Relaxed structures: Fm-3m NaBr(100) on P21/c As2S3(010)

9 cells of NaBr(100) on 3 of As2S3(010), with [011] along [001]; the film is strained by −1.7% and −4.5% in the plane and +1.3% along its normal. The learned potential PET-MAD placed the film on the substrate, for up to three pairs of terminations. DFT then relaxed up to 6 Å on each side of the interface, with the rest of the substrate held and the rest of the film rigid, and the same atoms of each slab alone.

The interface (48 As, 63 Br, 63 Na and 72 S atoms), relaxed in r2SCAN+rVV10:
246
Lattice="4.1694 11.4716 0 -12.7733 0 0 0 0 51.2" pbc="T T F"
S -8.408 9.723 6.523
S -4.15 9.723 6.523
S 0.107 9.723 6.523
S -8.357 4.653 6.618
S -4.099 4.653 6.618
S 0.158 4.653 6.618
As -6.918 11.314 7.199
As -2.66 11.314 7.199
As 1.598 11.314 7.199
As -11.11 3.079 7.299
As -6.853 3.079 7.299
As -2.595 3.079 7.299
S -6.046 7.175 7.523
S -1.788 7.175 7.523
S 2.47 7.175 7.523
S -8.138 1.438 8.245
S -3.88 1.438 8.245
S 0.378 1.438 8.245
As -9.024 8.818 8.501
As -4.766 8.818 8.501
As -0.508 8.818 8.501
As -9.003 5.612 8.559
As -4.746 5.612 8.559
As -0.488 5.612 8.559
S -6.286 10.385 9.148
S -2.028 10.385 9.148
S 2.23 10.385 9.148
S -10.49 4.006 9.273
S -6.232 4.006 9.273
S -1.974 4.006 9.273
S -6.491 7.484 11.33
S -2.233 7.484 11.33
S 2.024 7.484 11.33
S -10.694 1.14 11.51
S -6.436 1.14 11.51
S -2.178 1.14 11.51
As -7.965 5.888 12.06
As -3.707 5.888 12.06
As 0.55 5.888 12.06
As -7.946 2.692 12.184
As -3.688 2.692 12.184
As 0.57 2.692 12.184
S -8.847 10.07 12.328
S -4.589 10.07 12.328
S -0.331 10.07 12.328
S -10.932 4.334 13.163
S -6.674 4.334 13.163
S -2.416 4.334 13.163
As -5.861 8.428 13.307
As -1.603 8.428 13.307
As 2.655 8.428 13.307
As -10.05 0.152 13.431
As -5.792 0.152 13.431
As -1.534 0.152 13.431
S -8.609 6.875 13.981
S -4.351 6.875 13.981
S -0.093 6.875 13.981
S -8.576 1.748 14.161
S -4.318 1.748 14.161
S -0.06 1.748 14.161
S -8.544 9.724 16.135
S -4.286 9.724 16.135
S -0.028 9.724 16.135
S -8.511 4.596 16.315
S -4.253 4.596 16.315
S 0.005 4.596 16.315
As -7.07 11.32 16.865
As -2.812 11.32 16.865
As 1.446 11.32 16.865
As -11.259 3.043 16.989
As -7.001 3.043 16.989
As -2.743 3.043 16.989
S -6.188 7.137 17.132
S -1.93 7.137 17.132
S 2.328 7.137 17.132
S -8.273 1.402 17.968
S -4.015 1.402 17.968
S 0.243 1.402 17.968
As -9.174 8.779 18.111
As -4.916 8.779 18.111
As -0.658 8.779 18.111
As -9.154 5.584 18.235
As -4.897 5.584 18.235
As -0.639 5.584 18.235
S -6.426 10.332 18.785
S -2.168 10.332 18.785
S 2.09 10.332 18.785
S -10.628 3.988 18.965
S -6.371 3.988 18.965
S -2.113 3.988 18.965
S -2.373 7.57 21.042
S -10.958 1.076 21.117
S -6.715 7.489 21.053
S 1.814 7.542 21.078
S -6.645 1.062 21.199
S -2.331 1.065 21.166
As -3.829 2.693 21.655
As 0.353 2.688 21.75
As -8.188 5.875 21.726
As -3.837 5.93 21.676
As 0.358 5.897 21.722
As -8.171 2.644 21.755
S -4.802 10.024 22.066
S -9.043 10.04 22.164
S -0.484 10.092 22.186
S -11.122 4.319 22.741
S -2.562 4.328 22.677
S -6.904 4.286 22.758
As -6.05 8.377 23.04
As -10.303 0.145 23.078
As -1.801 8.435 23.074
As 2.437 8.389 23.096
As -1.719 0.205 23.175
As -5.935 0.259 23.185
S -8.84 1.75 23.732
S -4.457 1.912 23.687
S -8.831 6.777 23.702
S -4.543 6.778 23.655
S -0.31 6.813 23.692
S -0.223 1.815 23.77
Br -5.075 10.18 26.349
Br -1.286 8.924 26.513
Na -9.051 5.078 26.616
Br 3.897 11.398 26.633
Na -1.444 2.532 26.693
Na -5.23 3.791 26.681
Br 1.153 3.805 26.681
Br -2.666 5.057 26.654
Na -0.086 6.323 26.702
Br -6.463 6.351 26.701
Na -3.869 7.599 26.684
Br 2.497 7.651 26.697
Na -7.653 8.874 26.744
Na -10.421 1.282 26.757
Na 1.3 10.164 26.827
Na -2.514 11.464 26.805
Br -4.056 1.199 26.878
Br -7.796 2.558 26.868
Na 1.141 3.804 29.649
Na -2.665 5.068 29.641
Br -3.867 7.638 29.643
Br -10.441 1.229 29.685
Na -7.836 2.543 29.739
Br -1.446 2.522 29.69
Br -5.24 3.809 29.721
Br -9.057 5.084 29.693
Na -6.465 6.336 29.664
Br -0.082 6.357 29.672
Na 2.521 7.613 29.688
Br -7.653 8.906 29.68
Na -1.278 8.891 29.665
Na -5.078 10.166 29.668
Br 1.311 10.156 29.734
Br -2.498 11.42 29.716
Na 3.899 11.446 29.671
Na -4.055 1.256 29.753
Na -10.441 1.248 32.676
Br -4.055 1.248 32.676
Br -7.849 2.523 32.676
Na -1.463 2.523 32.676
Na -5.257 3.797 32.676
Br 1.13 3.797 32.676
Na -9.052 5.072 32.676
Br -2.665 5.072 32.676
Br -6.459 6.347 32.676
Na -0.073 6.347 32.676
Na -3.867 7.621 32.676
Br 2.519 7.621 32.676
Na -7.662 8.896 32.676
Br -1.275 8.896 32.676
Br -5.07 10.171 32.676
Na 1.317 10.171 32.676
Na -2.478 11.445 32.676
Br 3.909 11.445 32.676
Br -10.441 1.248 35.661
Na -4.055 1.248 35.661
Na -7.849 2.523 35.661
Br -1.463 2.523 35.661
Br -5.257 3.797 35.661
Na 1.13 3.797 35.661
Br -9.052 5.072 35.661
Na -2.665 5.072 35.661
Na -6.459 6.347 35.661
Br -0.073 6.347 35.661
Br -3.867 7.621 35.661
Na 2.519 7.621 35.661
Br -7.662 8.896 35.661
Na -1.275 8.896 35.661
Na -5.07 10.171 35.661
Br 1.317 10.171 35.661
Br -2.478 11.445 35.661
Na 3.909 11.445 35.661
Na -10.441 1.248 38.645
Br -4.055 1.248 38.645
Br -7.849 2.523 38.645
Na -1.463 2.523 38.645
Na -5.257 3.797 38.645
Br 1.13 3.797 38.645
Na -9.052 5.072 38.645
Br -2.665 5.072 38.645
Br -6.459 6.347 38.645
Na -0.073 6.347 38.645
Na -3.867 7.621 38.645
Br 2.519 7.621 38.645
Na -7.662 8.896 38.645
Br -1.275 8.896 38.645
Br -5.07 10.171 38.645
Na 1.317 10.171 38.645
Na -2.478 11.445 38.645
Br 3.909 11.445 38.645
Br -10.44 1.248 41.609
Br -1.461 2.523 41.609
Br -5.255 3.798 41.609
Br -9.05 5.072 41.609
Br -0.071 6.347 41.609
Br -3.866 7.622 41.609
Br -7.66 8.896 41.609
Br 1.319 10.171 41.609
Br -2.476 11.445 41.609
Na -4.048 1.252 41.65
Na -7.842 2.527 41.65
Na 1.137 3.801 41.65
Na -2.658 5.076 41.65
Na -6.453 6.35 41.65
Na 2.526 7.625 41.65
Na -1.268 8.9 41.65
Na -5.063 10.174 41.65
Na 3.916 11.449 41.65
Na -10.439 1.248 44.536
Na -1.46 2.523 44.536
Na -5.255 3.798 44.536
Na -9.049 5.072 44.536
Na -0.07 6.347 44.536
Na -3.865 7.622 44.536
Na -7.659 8.896 44.536
Na 1.32 10.171 44.536
Na -2.475 11.445 44.536
Br -4.053 1.248 44.688
Br -7.847 2.522 44.688
Br 1.131 3.797 44.688
Br -2.663 5.071 44.688
Br -6.458 6.346 44.688
Br 2.521 7.621 44.688
Br -1.273 8.895 44.688
Br -5.068 10.17 44.688
Br 3.911 11.444 44.688

The strained slab of Fm-3m NaBr(100) alone (63 Br and 63 Na atoms), relaxed in r2SCAN+rVV10:
126
Lattice="4.1694 11.4716 0 -12.7733 0 0 0 0 32" pbc="T T F"
Br -4.053 1.248 6.982
Br -7.846 2.523 6.982
Br 1.133 3.799 6.976
Br -2.663 5.071 6.98
Br -6.459 6.348 6.974
Br 2.522 7.623 6.979
Br -1.273 8.896 6.976
Br -5.07 10.171 6.979
Br 3.91 11.447 6.978
Na -10.438 1.251 7.133
Na -1.461 2.52 7.135
Na -5.254 3.798 7.133
Na -9.045 5.073 7.135
Na -0.068 6.348 7.132
Na -3.864 7.619 7.131
Na -7.661 8.897 7.132
Na 1.319 10.172 7.136
Na -2.477 11.446 7.135
Na -4.055 1.25 10
Na -7.852 2.526 10.001
Br -5.259 3.799 10.05
Na 1.131 3.8 9.998
Na -2.668 5.075 10.001
Na -6.459 6.347 10.002
Br -3.868 7.622 10.047
Na 2.517 7.621 9.999
Na -1.274 8.899 9.993
Na -5.072 10.172 9.999
Na 3.905 11.443 10.002
Br -10.446 1.249 10.051
Br -1.466 2.523 10.052
Br -9.049 5.073 10.051
Br -0.074 6.346 10.05
Br -7.664 8.896 10.05
Br 1.31 10.168 10.053
Br -2.479 11.447 10.052
Na -10.444 1.249 13.014
Br -4.057 1.249 13.014
Br -7.852 2.524 13.014
Na -1.465 2.524 13.014
Na -5.26 3.798 13.014
Br 1.127 3.798 13.014
Na -9.054 5.073 13.014
Br -2.668 5.073 13.014
Br -6.462 6.348 13.014
Na -0.076 6.348 13.014
Na -3.87 7.622 13.014
Br 2.517 7.622 13.014
Na -7.664 8.897 13.014
Br -1.278 8.897 13.014
Br -5.072 10.171 13.014
Na 1.314 10.171 13.014
Na -2.48 11.446 13.014
Br 3.906 11.446 13.014
Br -10.444 1.249 15.998
Na -4.057 1.249 15.998
Na -7.852 2.524 15.998
Br -1.465 2.524 15.998
Br -5.26 3.798 15.998
Na 1.127 3.798 15.998
Br -9.054 5.073 15.998
Na -2.668 5.073 15.998
Na -6.462 6.348 15.998
Br -0.076 6.348 15.998
Br -3.87 7.622 15.998
Na 2.517 7.622 15.998
Br -7.664 8.897 15.998
Na -1.278 8.897 15.998
Na -5.072 10.171 15.998
Br 1.314 10.171 15.998
Br -2.48 11.446 15.998
Na 3.906 11.446 15.998
Na -10.444 1.249 18.983
Br -4.057 1.249 18.983
Br -7.852 2.524 18.983
Na -1.465 2.524 18.983
Na -5.26 3.798 18.983
Br 1.127 3.798 18.983
Na -9.054 5.073 18.983
Br -2.668 5.073 18.983
Br -6.462 6.348 18.983
Na -0.076 6.348 18.983
Na -3.87 7.622 18.983
Br 2.517 7.622 18.983
Na -7.664 8.897 18.983
Br -1.278 8.897 18.983
Br -5.072 10.171 18.983
Na 1.314 10.171 18.983
Na -2.48 11.446 18.983
Br 3.906 11.446 18.983
Br -10.442 1.249 21.946
Br -1.464 2.524 21.946
Br -5.258 3.799 21.946
Br -9.053 5.073 21.946
Br -0.074 6.348 21.946
Br -3.868 7.622 21.946
Br -7.663 8.897 21.946
Br 1.316 10.172 21.946
Br -2.478 11.446 21.946
Na -4.05 1.253 21.988
Na -7.845 2.528 21.988
Na 1.134 3.802 21.988
Na -2.661 5.077 21.988
Na -6.455 6.351 21.988
Na 2.524 7.626 21.988
Na -1.271 8.901 21.988
Na -5.065 10.175 21.988
Na 3.913 11.45 21.988
Na -10.442 1.249 24.874
Na -1.463 2.524 24.874
Na -5.257 3.799 24.874
Na -9.052 5.073 24.874
Na -0.073 6.348 24.874
Na -3.868 7.623 24.874
Na -7.662 8.897 24.874
Na 1.317 10.172 24.874
Na -2.478 11.446 24.874
Br -4.056 1.248 25.026
Br -7.85 2.523 25.026
Br 1.129 3.798 25.026
Br -2.666 5.072 25.026
Br -6.46 6.347 25.026
Br 2.518 7.622 25.026
Br -1.276 8.896 25.026
Br -5.071 10.171 25.026
Br 3.908 11.445 25.026
